Relaxed point defects in Ti3Nb2B6 (Cmmm)

Each is one defect in a periodic cell, named by the atoms that it adds and removes. Nearby atoms may have rearranged, and its site needn't be the most stable one. Unless it was free, the lattice is the bulk crystal's, which may come from another functional.

One interstitial H atom (B24HNb8Ti12), relaxed in r2SCAN with the lattice free:
45
Lattice="0 0 6.5484 6.1568 -0.0004 -3.2742 -7.6968 11.3083 0" pbc="T T T"
B 4.625 0.862 -1.646
B 3.086 1.781 -1.645
Nb 3.086 4.329 -1.647
Nb -1.532 6.927 -1.645
B -1.533 9.492 -1.645
B -3.07 10.415 -1.641
Ti -1.533 2.526 -0.008
Ti 1.546 2.527 -0.008
B -1.538 5.122 -0.008
B 1.546 5.119 -0.008
B -3.071 6.125 -0.008
B -0.009 6.091 -0.008
Ti -3.073 8.745 -0.008
Ti -0.024 8.769 -0.008
Ti -4.611 11.296 -0.008
Ti -1.534 11.292 -0.008
B 1.545 0.863 1.63
B 4.625 0.862 1.63
B 0.007 1.783 1.629
B 3.086 1.781 1.629
Nb 0.004 4.329 1.631
Nb 3.086 4.329 1.631
Nb -4.611 6.911 1.618
Nb -1.532 6.927 1.629
B -4.611 9.516 1.603
B -1.533 9.492 1.629
B -6.152 10.416 1.625
B -3.07 10.415 1.625
Ti -1.532 2.527 3.266
Ti 1.547 2.526 3.266
B -1.527 5.122 3.266
B 1.546 5.112 3.266
B -3.055 6.091 3.266
B 0.005 6.124 3.266
H -4.611 7.864 3.266
Ti 0.007 8.745 3.266
Ti -3.041 8.769 3.266
Ti -4.611 11.285 3.266
Ti -1.531 11.292 3.266
B 1.545 0.863 4.902
B 0.007 1.783 4.903
Nb 0.004 4.329 4.902
Nb -4.611 6.911 4.914
B -4.611 9.516 4.929
B -6.152 10.416 4.907

One interstitial N atom (B54NNb18Ti27), relaxed in r2SCAN with the lattice free:
100
Lattice="9.2325 0 0 0 0 9.8073 -4.6163 -11.3513 0" pbc="T T T"
Ti -3.075 -8.822 0.014
B -1.532 -5.191 0.001
B 1.542 -5.189 0.009
B 4.615 -5.191 0.001
Ti 1.542 -2.571 0.005
Ti 4.615 -2.553 0.012
Ti 7.7 -2.553 0.012
Ti 0 -0.012 0.011
Ti 3.083 -0.012 0.011
Ti 6.158 -0.002 0.005
B -3.075 -10.482 1.636
B 0.005 -10.472 1.636
B 3.078 -10.472 1.636
B -1.534 -9.555 1.636
B 4.617 -9.555 1.636
B 1.542 -9.547 1.636
Nb -1.537 -6.986 1.636
Nb 1.542 -6.989 1.636
Nb 4.62 -6.986 1.636
Nb 0.003 -4.386 1.636
Nb 3.08 -4.386 1.636
Nb 6.158 -4.38 1.636
B 0.003 -1.814 1.636
B 3.08 -1.814 1.636
B 6.158 -1.806 1.636
B 1.542 -0.893 1.636
B 4.621 -0.883 1.636
B 7.695 -0.883 1.636
Ti -3.075 -8.821 3.258
Ti -0.003 -8.8 3.276
Ti 3.086 -8.8 3.276
B 0.006 -6.181 3.274
B 3.077 -6.181 3.274
B 6.158 -6.175 3.277
B -1.532 -5.191 3.271
B 1.542 -5.189 3.263
B 4.615 -5.191 3.271
Ti 1.542 -2.571 3.267
Ti 4.615 -2.553 3.26
Ti 7.7 -2.553 3.26
Ti 0 -0.012 3.261
Ti 3.083 -0.012 3.261
Ti 6.158 -0.002 3.267
B -3.075 -10.525 4.854
B 0.005 -10.48 4.898
B 3.078 -10.48 4.898
B -1.537 -9.579 4.895
B 1.542 -9.553 4.905
B 4.62 -9.579 4.895
Nb -1.565 -6.964 4.947
Nb 1.542 -6.978 4.909
Nb 4.648 -6.964 4.947
Nb 0.007 -4.37 4.892
Nb 3.076 -4.37 4.892
Nb 6.158 -4.313 4.861
B 0.003 -1.82 4.896
B 3.08 -1.82 4.896
B 6.158 -1.8 4.901
B 1.542 -0.91 4.893
B 4.62 -0.885 4.895
B 7.696 -0.885 4.895
Ti -3.075 -9.05 6.54
Ti 0.016 -8.819 6.54
Ti 3.067 -8.819 6.54
N 6.158 -7.225 6.54
B 0.004 -6.167 6.54
B 3.079 -6.167 6.54
B 6.158 -5.803 6.54
B 1.542 -5.164 6.54
B -1.495 -5.016 6.54
B 4.578 -5.016 6.54
Ti 1.542 -2.563 6.54
Ti 4.616 -2.536 6.54
Ti 7.699 -2.536 6.54
Ti -0.011 -0.041 6.54
Ti 3.094 -0.041 6.54
Ti 6.158 -0.004 6.54
Nb -1.565 -6.964 8.132
Nb 4.648 -6.964 8.132
B -3.075 -10.525 8.225
B 0.005 -10.48 8.181
B 3.078 -10.48 8.181
B -1.537 -9.579 8.184
B 1.542 -9.553 8.175
B 4.62 -9.579 8.184
Nb 1.542 -6.978 8.17
Nb 0.007 -4.37 8.187
Nb 3.076 -4.37 8.187
Nb 6.158 -4.313 8.218
B 0.003 -1.82 8.183
B 3.08 -1.82 8.183
B 6.158 -1.8 8.178
B 1.542 -0.91 8.186
B 4.62 -0.885 8.184
B 7.696 -0.885 8.184
Ti -0.003 -8.8 9.803
Ti 3.086 -8.8 9.803
B 0.006 -6.181 9.805
B 3.077 -6.181 9.805
B 6.158 -6.175 9.802

One interstitial F atom (B54FNb18Ti27), relaxed in r2SCAN with the lattice free:
100
Lattice="9.2413 0 0 0 0 9.8385 -4.6206 -11.3477 0" pbc="T T T"
B -3.068 -10.514 1.647
B 0.006 -10.5 1.637
B 3.081 -10.514 1.647
B -1.52 -9.58 1.647
B 1.532 -9.58 1.647
Nb -1.54 -6.991 1.619
Nb 1.553 -6.991 1.619
Nb 0.006 -4.387 1.63
Nb 3.085 -4.374 1.637
Nb 6.168 -4.374 1.637
B 0.006 -1.835 1.632
B 3.089 -1.833 1.63
B 6.165 -1.833 1.63
B 1.553 -0.919 1.634
B 4.627 -0.908 1.635
B 7.701 -0.919 1.634
Nb 4.627 -6.931 1.722
B 4.627 -9.684 1.757
Ti -3.077 -8.818 3.27
Ti 0.006 -8.812 3.272
Ti 3.089 -8.818 3.27
B 0.006 -6.192 3.266
B 3.078 -6.171 3.283
B 6.176 -6.171 3.283
B -1.53 -5.195 3.264
B 1.543 -5.195 3.264
B 4.627 -5.15 3.295
Ti 1.547 -2.577 3.27
Ti 4.627 -2.572 3.273
Ti 7.707 -2.577 3.27
Ti 0.006 -0.046 3.285
Ti 3.089 -0.029 3.277
Ti 6.164 -0.029 3.277
B -3.074 -10.491 4.906
B 0.006 -10.488 4.906
B 3.086 -10.491 4.906
B -1.531 -9.565 4.906
B 1.543 -9.565 4.906
B 4.627 -9.568 4.906
Nb -1.533 -6.994 4.906
Nb 1.545 -6.994 4.906
Nb 4.627 -6.979 4.906
Nb 0.006 -4.397 4.906
Nb 3.074 -4.379 4.906
Nb 6.179 -4.379 4.906
B 0.006 -1.832 4.906
B 3.087 -1.828 4.906
B 6.167 -1.828 4.906
B 1.55 -0.907 4.906
B 4.627 -0.901 4.906
B 7.704 -0.907 4.906
Ti -3.077 -8.818 6.542
Ti 0.006 -8.812 6.539
Ti 3.089 -8.818 6.542
B 0.006 -6.192 6.546
B 3.078 -6.171 6.529
B 6.176 -6.171 6.529
B -1.53 -5.195 6.547
B 1.543 -5.195 6.547
B 4.627 -5.15 6.517
Ti 1.547 -2.577 6.541
Ti 4.627 -2.572 6.538
Ti 7.707 -2.577 6.541
Ti 0.006 -0.046 6.526
Ti 3.089 -0.029 6.535
Ti 6.164 -0.029 6.535
B 4.627 -9.684 8.055
Nb 4.627 -6.931 8.09
B -3.068 -10.514 8.164
B 0.006 -10.5 8.175
B 3.081 -10.514 8.164
B -1.52 -9.58 8.164
B 1.532 -9.58 8.164
Nb -1.54 -6.991 8.193
Nb 1.553 -6.991 8.193
Nb 0.006 -4.387 8.181
Nb 3.085 -4.374 8.175
Nb 6.168 -4.374 8.175
B 0.006 -1.835 8.18
B 3.089 -1.833 8.181
B 6.165 -1.833 8.181
B 1.553 -0.919 8.177
B 4.627 -0.908 8.177
B 7.701 -0.919 8.177
Ti -2.933 -8.904 9.825
Ti 2.945 -8.904 9.825
Ti 0.006 -8.825 9.825
F 4.627 -8.006 9.825
B 0.006 -6.175 9.825
B 3.053 -6.067 9.825
B 6.2 -6.067 9.825
B -1.52 -5.16 9.825
B 1.533 -5.16 9.825
B 4.627 -5.172 9.825
Ti 1.543 -2.568 9.825
Ti 4.627 -2.569 9.825
Ti 7.711 -2.568 9.825
Ti 0.006 -0.037 9.825
Ti 3.093 -0.038 9.825
Ti 6.161 -0.038 9.825

One interstitial C atom (B54CNb18Ti27), relaxed in r2SCAN with the lattice free:
100
Lattice="9.2319 0 0 0 0 9.8076 -4.616 -11.3694 0" pbc="T T T"
Ti -3.075 -8.835 0.01
B -1.533 -5.197 0.002
B 1.541 -5.197 0.01
B 4.616 -5.197 0.002
Ti 1.541 -2.576 0.006
Ti 4.614 -2.557 0.013
Ti 7.701 -2.557 0.013
Ti -0.001 -0.015 0.014
Ti 3.084 -0.015 0.014
Ti 6.157 -0.002 0.005
B -3.075 -10.498 1.636
B 0.005 -10.489 1.636
B 3.078 -10.489 1.636
B -1.535 -9.571 1.636
B 1.541 -9.564 1.636
B 4.617 -9.571 1.636
Nb -1.537 -6.995 1.636
Nb 1.541 -6.999 1.636
Nb 4.619 -6.995 1.636
Nb 0.002 -4.391 1.636
Nb 3.081 -4.391 1.636
Nb 6.157 -4.386 1.636
B 0.002 -1.816 1.636
B 3.08 -1.816 1.636
B 6.157 -1.807 1.636
B 1.541 -0.894 1.636
B 4.621 -0.884 1.636
B 7.694 -0.884 1.636
Ti -3.075 -8.835 3.262
Ti -0.001 -8.815 3.275
Ti 3.084 -8.815 3.275
B 0.005 -6.189 3.276
B 3.078 -6.189 3.276
B 6.157 -6.183 3.278
B -1.533 -5.197 3.27
B 1.541 -5.197 3.262
B 4.616 -5.197 3.27
Ti 1.541 -2.576 3.266
Ti 4.614 -2.557 3.259
Ti 7.701 -2.557 3.259
Ti -0.001 -0.015 3.258
Ti 3.084 -0.015 3.258
Ti 6.157 -0.002 3.266
B -3.075 -10.55 4.843
B 0.006 -10.499 4.896
B 3.077 -10.499 4.896
B -1.535 -9.604 4.891
B 1.541 -9.57 4.904
B 4.618 -9.604 4.891
Nb 1.541 -6.988 4.912
Nb 0.007 -4.374 4.893
Nb 3.075 -4.374 4.893
Nb 6.157 -4.31 4.857
B 0.003 -1.823 4.894
B 3.08 -1.823 4.894
B 6.157 -1.802 4.899
B 1.541 -0.915 4.889
B 4.62 -0.886 4.892
B 7.695 -0.886 4.892
Nb -1.568 -6.971 4.952
Nb 4.65 -6.971 4.952
Ti -3.075 -9.103 6.54
Ti 0.012 -8.836 6.54
Ti 3.071 -8.836 6.54
C 6.157 -7.261 6.54
B 0.001 -6.17 6.54
B 3.081 -6.17 6.54
B 6.157 -5.793 6.54
B 1.541 -5.173 6.54
B -1.498 -5.007 6.54
B 4.581 -5.007 6.54
Ti 1.541 -2.565 6.54
Ti 4.616 -2.532 6.54
Ti 7.699 -2.532 6.54
Ti -0.014 -0.048 6.54
Ti 3.097 -0.048 6.54
Ti 6.157 -0.003 6.54
Nb -1.568 -6.971 8.128
Nb 4.65 -6.971 8.128
B -3.075 -10.55 8.236
B 0.006 -10.499 8.183
B 3.077 -10.499 8.183
B -1.535 -9.604 8.189
B 1.541 -9.57 8.175
B 4.618 -9.604 8.189
Nb 1.541 -6.988 8.168
Nb 0.007 -4.374 8.186
Nb 3.075 -4.374 8.186
Nb 6.157 -4.31 8.222
B 0.003 -1.822 8.185
B 3.08 -1.822 8.185
B 6.157 -1.802 8.181
B 1.541 -0.915 8.19
B 4.62 -0.886 8.187
B 7.695 -0.886 8.187
Ti -0.001 -8.815 9.804
Ti 3.084 -8.815 9.804
B 0.005 -6.189 9.804
B 3.078 -6.189 9.804
B 6.157 -6.183 9.801

One interstitial S atom (B54Nb18STi27), relaxed in r2SCAN with the lattice free:
100
Lattice="9.2615 0.0101 0 0 0 9.8325 4.6185 -11.3858 0" pbc="T T T"
B 9.273 -10.482 1.648
B 12.358 -10.514 1.641
B 4.637 -9.61 1.637
B 7.728 -9.579 1.641
B 10.813 -9.575 1.638
Nb 10.803 -7.017 1.647
Nb 3.135 -4.427 1.591
Nb 6.18 -4.421 1.597
Nb 9.3 -4.384 1.635
B 3.109 -1.781 1.648
B 6.203 -1.777 1.645
B 9.287 -1.814 1.626
B 1.564 -0.892 1.638
B 7.745 -0.884 1.637
B 6.182 -10.525 1.651
Nb 4.6 -7.108 1.708
Nb 7.77 -7.017 1.676
B 4.654 -0.832 1.701
Ti 6.191 -8.852 3.281
Ti 9.273 -8.825 3.27
Ti 12.353 -8.843 3.275
B 3.091 -6.201 3.277
B 6.19 -6.198 3.277
B 9.286 -6.182 3.281
B 4.648 -5.214 3.266
B 7.744 -5.194 3.268
B 10.829 -5.198 3.268
Ti 1.572 -2.573 3.26
Ti 4.657 -2.559 3.266
Ti 7.739 -2.567 3.26
Ti 0.022 -0.021 3.268
Ti 3.107 -0.004 3.28
Ti 6.203 -0.001 3.278
B 6.183 -10.521 4.9
B 9.273 -10.508 4.9
B 12.361 -10.515 4.9
B 4.641 -9.6 4.9
B 7.73 -9.586 4.9
B 10.815 -9.582 4.9
Nb 4.643 -7.015 4.9
Nb 7.735 -6.999 4.9
Nb 10.818 -7.001 4.9
Nb 3.109 -4.397 4.9
Nb 6.193 -4.397 4.9
Nb 9.284 -4.384 4.9
B 3.112 -1.82 4.9
B 6.198 -1.817 4.9
B 9.286 -1.817 4.9
B 1.567 -0.901 4.9
B 4.655 -0.891 4.9
B 7.743 -0.894 4.9
Ti 6.191 -8.852 6.518
Ti 9.273 -8.825 6.529
Ti 12.353 -8.843 6.525
B 3.091 -6.201 6.523
B 6.19 -6.198 6.523
B 9.286 -6.181 6.518
B 4.648 -5.214 6.533
B 7.744 -5.194 6.531
B 10.829 -5.198 6.531
Ti 1.572 -2.573 6.539
Ti 4.657 -2.558 6.534
Ti 7.739 -2.567 6.539
Ti 0.022 -0.021 6.531
Ti 3.107 -0.004 6.519
Ti 6.203 -0.001 6.522
B 6.182 -10.525 8.149
Nb 4.6 -7.108 8.091
Nb 7.77 -7.017 8.123
B 4.654 -0.832 8.098
B 9.273 -10.482 8.152
B 12.358 -10.514 8.158
B 4.637 -9.61 8.163
B 7.728 -9.579 8.159
B 10.813 -9.575 8.161
Nb 10.803 -7.017 8.152
Nb 3.135 -4.427 8.209
Nb 6.18 -4.421 8.202
Nb 9.3 -4.384 8.165
B 3.109 -1.781 8.152
B 6.203 -1.777 8.154
B 9.287 -1.814 8.173
B 1.564 -0.892 8.161
B 7.745 -0.884 8.162
Ti 7.715 -11.352 9.816
Ti 10.833 -11.346 9.816
Ti 6.183 -8.955 9.816
Ti 12.342 -8.884 9.816
Ti 9.277 -8.847 9.816
S 6.195 -6.577 9.816
B 3.016 -6.425 9.816
B 9.281 -6.189 9.816
B 4.512 -5.618 9.816
B 10.829 -5.22 9.816
B 7.87 -5.004 9.816
B 4.676 -4.097 9.816
Ti 1.576 -2.548 9.816
Ti 7.74 -2.538 9.816
Ti 4.65 -2.217 9.816
Ti 0.02 -0.023 9.816

One interstitial Be atom (B54BeNb18Ti27), relaxed in r2SCAN with the lattice free:
100
Lattice="9.2399 -0.0051 0 0 0 9.899 -4.6138 -11.2999 0" pbc="T T T"
Ti -3.013 -8.76 0.036
Ti 0.02 -8.77 0.022
B 3.101 -6.123 0.037
B 1.56 -5.159 0.005
B 4.646 -5.158 0.008
Ti 0.034 -0.029 0.02
Ti 6.174 -0.024 0.016
Ti 3.092 -8.756 0.32
Nb -1.514 -6.954 1.644
Nb 0.022 -4.363 1.646
Nb 3.104 -4.361 1.647
Nb 6.187 -4.367 1.647
B 0.027 -1.828 1.645
B 3.105 -1.826 1.645
B 6.184 -1.834 1.647
B 1.571 -0.903 1.647
B 4.64 -0.906 1.648
B 0.02 -10.451 1.662
B 3.11 -10.489 1.707
B -3.038 -10.449 1.66
B 1.536 -9.558 1.703
B 4.681 -9.555 1.687
B -1.507 -9.525 1.657
Nb 1.549 -6.939 1.668
Nb 4.66 -6.941 1.666
B 7.724 -0.918 1.658
Ti -3.037 -8.774 3.296
Ti 0.013 -8.774 3.296
Ti 3.111 -8.785 3.296
B 0.016 -6.145 3.296
B 3.105 -6.146 3.296
B 6.193 -6.15 3.296
B -1.515 -5.156 3.296
B 1.564 -5.144 3.296
B 4.646 -5.146 3.296
Ti 1.566 -2.563 3.296
Ti 4.644 -2.566 3.296
Ti 7.725 -2.577 3.296
Ti 0.037 -0.042 3.296
Ti 3.105 -0.029 3.296
Ti 6.171 -0.049 3.296
B 0.02 -10.451 4.929
B 3.11 -10.489 4.885
B -3.038 -10.449 4.932
B 1.536 -9.558 4.889
B 4.681 -9.555 4.905
B -1.507 -9.525 4.935
Nb -1.514 -6.954 4.948
Nb 1.549 -6.939 4.923
Nb 4.66 -6.941 4.926
Nb 0.022 -4.363 4.945
Nb 3.104 -4.361 4.945
Nb 6.187 -4.367 4.945
B 0.027 -1.828 4.946
B 3.105 -1.826 4.946
B 6.184 -1.834 4.944
B 1.571 -0.903 4.944
B 4.64 -0.906 4.944
B 7.724 -0.918 4.933
Ti 3.092 -8.756 6.271
Ti -3.013 -8.76 6.555
Ti 0.02 -8.77 6.57
B 0.023 -6.154 6.596
B 6.182 -6.157 6.599
B 3.101 -6.123 6.554
B -1.517 -5.161 6.595
B 1.56 -5.159 6.587
B 4.646 -5.158 6.584
Ti 1.567 -2.555 6.598
Ti 4.644 -2.558 6.598
Ti 7.724 -2.559 6.601
Ti 0.034 -0.029 6.571
Ti 3.111 -0.019 6.592
Ti 6.174 -0.024 6.576
B -2.99 -10.447 8.245
B 0.035 -10.42 8.245
B 3.059 -10.42 8.245
B -1.495 -9.502 8.245
B 1.556 -9.487 8.245
Be 4.661 -9.459 8.245
B 3.068 -8.645 8.245
Nb -1.516 -6.952 8.245
Nb 1.588 -6.961 8.245
Nb 4.597 -6.945 8.245
Nb 0.028 -4.368 8.245
Nb 3.103 -4.37 8.245
Nb 6.181 -4.372 8.245
B 0.026 -1.798 8.245
B 3.111 -1.82 8.245
B 6.184 -1.81 8.245
B 1.574 -0.891 8.245
B 4.652 -0.885 8.245
B 7.723 -0.876 8.245
B 0.023 -6.154 9.894
B 6.182 -6.157 9.891
B -1.517 -5.161 9.895
Ti 1.567 -2.555 9.892
Ti 4.644 -2.558 9.893
Ti 7.724 -2.559 9.89
Ti 3.111 -0.019 9.898

One interstitial O atom (B54Nb18OTi27), relaxed in r2SCAN with the lattice free:
100
Lattice="9.2384 0 0 0 0 9.8376 -4.6192 -11.3424 0" pbc="T T T"
B -3.077 -10.461 1.639
B -0.003 -10.45 1.639
B 3.087 -10.45 1.639
B -1.539 -9.536 1.634
B 1.542 -9.531 1.637
B 4.624 -9.536 1.634
Nb -1.538 -6.99 1.642
Nb 1.542 -6.981 1.637
Nb 4.623 -6.99 1.642
Nb -0.004 -4.378 1.625
Nb 3.088 -4.378 1.625
B 1.542 -0.875 1.639
B 4.619 -0.863 1.649
B 7.704 -0.863 1.649
Nb 6.161 -4.404 1.675
B 0.018 -1.795 1.657
B 3.067 -1.795 1.657
B 6.161 -1.692 1.78
Ti -4.615 -11.338 3.281
Ti -1.539 -11.338 3.281
Ti 1.542 -11.315 3.294
Ti -3.077 -8.799 3.278
Ti 0 -8.789 3.275
Ti 3.084 -8.789 3.275
B 0.004 -6.169 3.269
B 3.08 -6.169 3.269
B 6.161 -6.208 3.292
B -1.53 -5.194 3.283
B 1.542 -5.18 3.271
B 4.615 -5.194 3.283
Ti 1.542 -2.56 3.278
Ti 4.625 -2.554 3.276
Ti 7.698 -2.554 3.276
B -3.077 -10.465 4.911
B -0.002 -10.456 4.911
B 3.086 -10.456 4.911
B -1.538 -9.536 4.911
B 1.542 -9.534 4.911
B 4.622 -9.536 4.911
Nb -1.529 -6.983 4.911
Nb 1.542 -6.971 4.911
Nb 4.614 -6.983 4.911
Nb 0.004 -4.374 4.911
Nb 3.081 -4.374 4.911
Nb 6.161 -4.383 4.911
B 0.006 -1.804 4.911
B 3.078 -1.804 4.911
B 6.161 -1.801 4.911
B 1.542 -0.882 4.911
B 4.62 -0.878 4.911
B 7.703 -0.878 4.911
Ti -4.615 -11.338 6.542
Ti -1.539 -11.338 6.542
Ti 1.542 -11.315 6.528
Ti -3.077 -8.799 6.545
Ti 0 -8.789 6.548
Ti 3.084 -8.789 6.548
B 6.161 -6.208 6.53
B -1.53 -5.194 6.539
B 4.615 -5.194 6.539
Ti 1.542 -2.56 6.545
Ti 4.625 -2.554 6.546
Ti 7.698 -2.554 6.546
B 0.004 -6.169 6.554
B 3.08 -6.169 6.554
B 1.542 -5.18 6.551
B 6.161 -1.692 8.042
Nb 6.161 -4.404 8.148
B -3.077 -10.461 8.184
B -0.003 -10.45 8.183
B 3.087 -10.45 8.183
B -1.539 -9.536 8.189
B 1.542 -9.531 8.185
B 4.624 -9.536 8.189
Nb -1.538 -6.99 8.18
Nb 1.542 -6.981 8.186
Nb 4.623 -6.99 8.18
Nb -0.004 -4.378 8.198
Nb 3.088 -4.378 8.198
B 0.018 -1.795 8.165
B 3.067 -1.795 8.165
B 1.542 -0.875 8.184
B 4.619 -0.863 8.174
B 7.704 -0.863 8.174
Ti -4.612 -11.329 9.83
Ti -1.542 -11.329 9.83
Ti 1.542 -11.317 9.83
Ti -3.077 -8.8 9.83
Ti 0.007 -8.802 9.83
Ti 3.077 -8.802 9.83
B 0.02 -6.214 9.83
B 3.064 -6.214 9.83
B 6.161 -6.218 9.83
B -1.495 -5.313 9.83
B 4.579 -5.313 9.83
B 1.542 -5.196 9.83
O 6.161 -3.333 9.83
Ti 1.542 -2.554 9.83
Ti 4.514 -2.495 9.83
Ti 7.809 -2.495 9.83
